Relaxed crystal structures

K2Sr(SO4)2 (R-3m), relaxed in r2SCAN+rVV10:
{"group": "R-3m", "cell": {"a": 5.412, "c": 20.659}, "sites": [["K", "6c", 0, 0, 0.2007], ["Sr", "3a", 0, 0, 0], ["S", "6c", 0, 0, 0.4024], ["O", "6c", 0, 0, 0.3308], ["O", "18h", 0.1493, 0.8507, 0.5736]]}

SrAl2O(BO3)2 (R32), relaxed in r2SCAN+rVV10:
{"group": "R32", "cell": {"a": 4.892, "c": 24.036}, "sites": [["Sr", "3a", 0, 0, 0], ["Al", "6c", 0, 0, 0.4303], ["B", "6c", 0, 0, 0.2653], ["O", "3b", 0, 0, 0.5], ["O", "18f", 0.4199, 0.3907, 0.0656]]}

SrSO4 (Cmcm), relaxed in r2SCAN+rVV10:
{"group": "Cmcm", "cell": {"a": 7.223, "b": 6.47, "c": 7.33}, "sites": [["Sr", "4c", 0, 0.6578, 0.25], ["S", "4c", 0, 0.1579, 0.25], ["O", "8g", 0.1654, 0.0227, 0.25], ["O", "8f", 0, 0.2942, 0.0878]]}

SrS2O7 (Pmn21), relaxed in r2SCAN+rVV10:
{"group": "Pmn2_1", "cell": {"a": 10.837, "b": 4.782, "c": 4.669}, "sites": [["Sr", "2a", 0, 0.3211, 0], ["S", "4b", 0.1323, 0.8426, 0.5507], ["O", "2a", 0, 0.6859, 0.4341], ["O", "4b", 0.2258, 0.6757, 0.4207], ["O", "4b", 0.12, 0.1286, 0.4507], ["O", "4b", 0.1194, 0.8207, 0.8601]]}

SrSO4 (Pmn21), relaxed in r2SCAN+rVV10:
{"group": "Pmn2_1", "cell": {"a": 7.253, "b": 4.899, "c": 4.818}, "sites": [["Sr", "2a", 0, 0.1598, 0.25], ["S", "2a", 0, 0.6595, 0.7695], ["O", "2a", 0, 0.363, 0.7116], ["O", "2a", 0, 0.6853, 0.0766], ["O", "4b", 0.164, 0.7944, 0.6487]]}
